Relaxed surfaces of V5AsB2 (I4/mcm)

Miller indices refer to the conventional cell with roughly a = 5.8 Å, c = 10.8 Å. A slab's termination, or an adsorbate's site, needn't be the most stable one. Unless it was free, the lattice is the bulk crystal's, which may come from another functional.

A (001) slab (4 As, 8 B and 20 V atoms), relaxed in r2SCAN with the first 16 atoms held:
32
Lattice="5.7739 0 0 0 5.7739 0 0 0 24.0924" pbc="T T F"
V 0 0 9.969
B 2.217 0.67 9.969
B 5.104 2.217 9.969
V 2.887 2.887 9.969
B 0.67 3.557 9.969
B 3.557 5.104 9.969
V 3.855 0.968 11.434
V 0.968 1.919 11.434
V 4.806 3.855 11.434
V 1.919 4.806 11.434
As 0 0 12.658
As 2.887 2.887 12.658
V 1.919 0.968 13.883
V 4.806 1.919 13.883
V 0.968 3.855 13.883
V 3.855 4.806 13.883
As 0 0 7.29
As 2.887 2.887 7.29
V 3.918 1.031 8.553
V 1.031 1.856 8.553
V 4.743 3.918 8.553
V 1.856 4.743 8.553
V 0 0 15.36
B 3.544 0.657 15.368
B 0.657 2.23 15.368
V 2.887 2.887 15.36
B 5.117 3.544 15.368
B 2.23 5.117 15.368
V 1.872 1.015 16.762
V 4.758 1.872 16.762
V 1.015 3.902 16.762
V 3.902 4.758 16.762

A (001) slab (4 As, 8 B and 20 V atoms), relaxed in r2SCAN:
32
Lattice="5.7739 0 0 0 5.7739 0 0 0 25.3168" pbc="T T F"
As 0 0 7.293
V 1.874 1.043 8.56
V 4.731 1.874 8.56
V 1.043 3.9 8.56
V 3.9 4.731 8.56
V 0 0 9.949
B 3.544 0.65 9.95
B 0.65 2.23 9.95
B 5.124 3.544 9.95
B 2.23 5.124 9.95
V 2.887 2.887 9.969
V 1.911 0.978 11.425
V 4.796 1.911 11.425
V 0.978 3.863 11.425
V 3.863 4.796 11.425
As 0 0 12.654
As 2.887 2.887 12.663
V 3.865 0.976 13.892
V 0.976 1.909 13.892
V 4.798 3.865 13.892
V 1.909 4.798 13.892
V 0 0 15.348
B 2.237 0.657 15.367
B 5.117 2.237 15.367
V 2.887 2.887 15.368
B 0.657 3.537 15.367
B 3.537 5.117 15.367
V 3.93 1.013 16.757
V 1.013 1.844 16.757
V 4.761 3.93 16.757
V 1.844 4.761 16.757
As 2.887 2.887 18.024

A (105) slab (12 As, 24 B and 60 V atoms), relaxed in r2SCAN with the first 37 atoms held:
96
Lattice="5.7739 0 0 -2.887 15.4043 0 0 0 27.7171" pbc="T T F"
B 0.67 0.423 11.572
V -1.919 11.44 11.644
As 2.887 7.4 11.843
V 3.855 3.36 12.041
B 0.67 14.377 12.113
V 1.919 9.626 12.32
V 2.887 13.749 12.347
V 0.968 2.469 12.373
B -0.67 13.122 12.58
V -0.968 8.735 12.652
As 0 4.695 12.851
V 4.806 0.655 13.049
B 2.217 11.672 13.121
V 0.968 6.92 13.328
V 0 11.044 13.355
V -0.968 15.168 13.381
B 3.557 10.416 13.588
V 3.855 6.029 13.66
As 2.887 1.989 13.859
B 0.67 8.967 14.129
V 0.968 13.354 14.057
V 1.919 4.215 14.336
V 2.887 8.339 14.363
V -1.919 12.463 14.389
B -0.67 7.711 14.596
V 4.806 3.324 14.668
As 2.887 14.688 14.867
B 2.217 6.261 15.137
V 1.919 10.649 15.065
V 0.968 1.51 15.344
V 0 5.634 15.371
V -0.968 9.757 15.397
B 3.557 5.006 15.604
V 3.855 0.619 15.676
As 0 11.983 15.875
B 0.67 3.556 16.145
V 0.968 7.943 16.073
V 3.996 7.573 7.452
V 0.958 6.873 7.738
B 3.565 9.619 8.126
V 0.007 9.045 8.29
V 4.789 5.013 8.397
B 2.259 8.518 8.474
V 1.872 4.233 8.682
As 2.875 0.162 8.822
V -1.211 11.244 9.049
B -0.645 7.042 9.176
V 2.893 6.435 9.33
V 3.924 2.34 9.352
V 2.126 10.475 9.491
B 0.668 5.827 9.612
V 1.011 1.566 9.666
As 2.812 12.872 9.675
B 3.543 4.377 10.109
V 3.893 8.714 10.08
V 0.006 3.762 10.342
V 0.982 7.884 10.375
V 1.848 15.021 10.364
B 2.236 3.149 10.553
V -1.027 14.194 10.64
As 0.033 10.126 10.801
B 5.119 1.668 11.102
V -0.978 6.055 11.072
V 2.883 1.069 11.333
V 1.01 12.326 11.348
V 1.926 5.174 11.396
V -0.967 14.206 16.336
V 2.886 2.916 16.371
V 3.894 7.055 16.368
B 5.127 2.316 16.619
V 1.904 13.325 16.651
As 2.919 9.253 16.911
V 1.856 5.197 17.068
B 2.237 0.827 17.182
V 4.741 4.368 17.337
V -1.905 11.488 17.333
V 0.004 0.211 17.386
V 1.003 10.653 17.629
B 0.656 15.012 17.622
As -0.078 6.504 18.04
V 1.041 2.442 18.074
B -2.229 13.533 18.113
V -0.769 8.887 18.214
V 3.933 1.68 18.366
V 0.001 12.918 18.383
B 2.238 12.306 18.539
V 1.687 8.11 18.654
As 2.882 3.859 18.889
V -1.017 15.106 19.056
B -0.631 10.831 19.231
V 1.871 14.316 19.345
V 2.893 10.31 19.422
B 0.68 9.732 19.574
As 0.006 1.105 19.901
V -1.922 12.456 19.969
V 1.101 11.762 20.262
